Relaxed structures: Fm-3m Pb(111) on P63/mmc Ti2GaC(0001)

3 cells of Pb(111) on 4 of Ti2GaC(0001), with [11-2] along [11-20]; the film is strained by +0.8% and +0.8% in the plane and −0.8% along its normal. The learned potential PET-MAD placed the film on the substrate, for up to three pairs of terminations. DFT then relaxed up to 6 Å on each side of the interface, with the rest of the substrate held and the rest of the film rigid, and the same atoms of each slab alone.

The interface (C8Ga8Pb15Ti16), relaxed in r2SCAN+rVV10:
47
Lattice="6.1288 0 0 -3.0644 5.3077 0 0 0 38.4" pbc="T T F"
Ga 0.001 1.769 6.758
Ga 3.066 1.769 6.758
Ga -1.531 4.423 6.758
Ga 1.534 4.423 6.758
Ti 1.53 0.885 8.884
Ti 4.595 0.885 8.884
Ti -0.002 3.539 8.884
Ti 3.062 3.539 8.884
C 1.53 2.653 10.04
C 4.594 2.653 10.04
C -0.002 5.307 10.04
C 3.062 5.307 10.04
Ti -0.002 1.769 11.181
Ti 3.062 1.769 11.181
Ti -1.535 4.423 11.181
Ti 1.53 4.423 11.181
Ga 1.532 0.885 13.339
Ga 4.597 0.885 13.339
Ga 0 3.538 13.339
Ga 3.064 3.538 13.339
Ti -0.005 1.775 15.517
Ti 3.058 1.779 15.516
Ti -1.533 4.433 15.518
Ti 1.527 4.431 15.517
C 3.066 0.024 16.66
C -1.536 2.663 16.68
C 1.511 2.66 16.66
C -3.058 5.304 16.666
Ti 1.531 0.896 17.806
Ti 4.625 0.889 17.789
Ti 3.038 3.518 17.786
Ti -0.018 3.581 17.793
Pb 0.557 2.479 20.337
Pb -2.383 4.514 20.339
Pb 3.429 0.902 20.358
Pb -0.688 1.283 23.306
Pb 2.381 3.065 23.273
Pb -0.716 4.836 23.338
Pb 1.259 1.163 26.157
Pb 4.323 2.933 26.157
Pb 1.259 4.702 26.157
Pb 3.296 1.162 29.059
Pb 0.231 2.932 29.059
Pb 3.296 4.701 29.059
Pb 5.343 1.169 31.787
Pb 2.279 2.939 31.787
Pb -0.785 4.708 31.787

The strained slab of Fm-3m Pb(111) alone (Pb15), relaxed in r2SCAN+rVV10:
15
Lattice="6.1288 0 0 -3.0644 5.3077 0 0 0 25.6" pbc="T T F"
Pb 3.259 1.145 7.318
Pb 0.195 2.914 7.318
Pb 3.259 4.684 7.317
Pb 5.357 1.242 9.964
Pb 2.293 3.011 9.963
Pb -0.771 4.78 9.964
Pb 1.325 1.319 12.788
Pb -1.74 3.088 12.788
Pb 1.325 4.858 12.788
Pb 3.362 1.318 15.689
Pb 0.298 3.087 15.689
Pb -2.767 4.857 15.689
Pb -0.719 1.325 18.418
Pb 2.345 3.095 18.418
Pb -0.719 4.864 18.418

The interface (C8Ga8Pb15Ti16), relaxed in r2SCAN+rVV10:
47
Lattice="6.1288 0 0 -3.0644 5.3077 0 0 0 38.4" pbc="T T F"
Ti 0.001 1.769 6.67
Ti 3.065 1.769 6.67
Ti -1.531 4.423 6.67
Ti 1.533 4.423 6.67
C -1.53 2.653 7.814
C 1.535 2.653 7.814
C -3.062 5.307 7.814
C 0.003 5.307 7.814
Ti 1.535 0.885 8.955
Ti 4.6 0.885 8.955
Ti 0.003 3.539 8.955
Ti 3.067 3.539 8.955
Ga 0 1.769 11.117
Ga 3.064 1.769 11.117
Ga -1.532 4.423 11.117
Ga 1.532 4.423 11.117
Ti 1.531 0.891 13.307
Ti 4.6 0.892 13.307
Ti 0 3.54 13.307
Ti 3.065 3.544 13.305
C 0.002 0.011 14.448
C 3.067 0.003 14.437
C -1.525 2.656 14.446
C 1.529 2.656 14.447
Ti 0.004 1.775 15.616
Ti 3.069 1.774 15.583
Ti -1.531 4.426 15.585
Ti 1.54 4.425 15.585
Ga 1.608 0.845 17.749
Ga 3.063 3.539 17.712
Ga 4.486 0.847 17.756
Ga -0.005 3.665 17.755
Pb -0.026 1.736 20.126
Pb -0.032 5.275 20.311
Pb 3.013 3.528 20.56
Pb 5.091 0.048 23.316
Pb 2.006 1.796 23.337
Pb -1.074 3.584 23.319
Pb 4.018 1.743 26.147
Pb 0.953 3.513 26.147
Pb -2.111 5.282 26.147
Pb -0.074 1.742 29.049
Pb 2.99 3.512 29.049
Pb -0.074 5.281 29.049
Pb 1.974 1.749 31.777
Pb -1.09 3.519 31.777
Pb 1.974 5.288 31.777
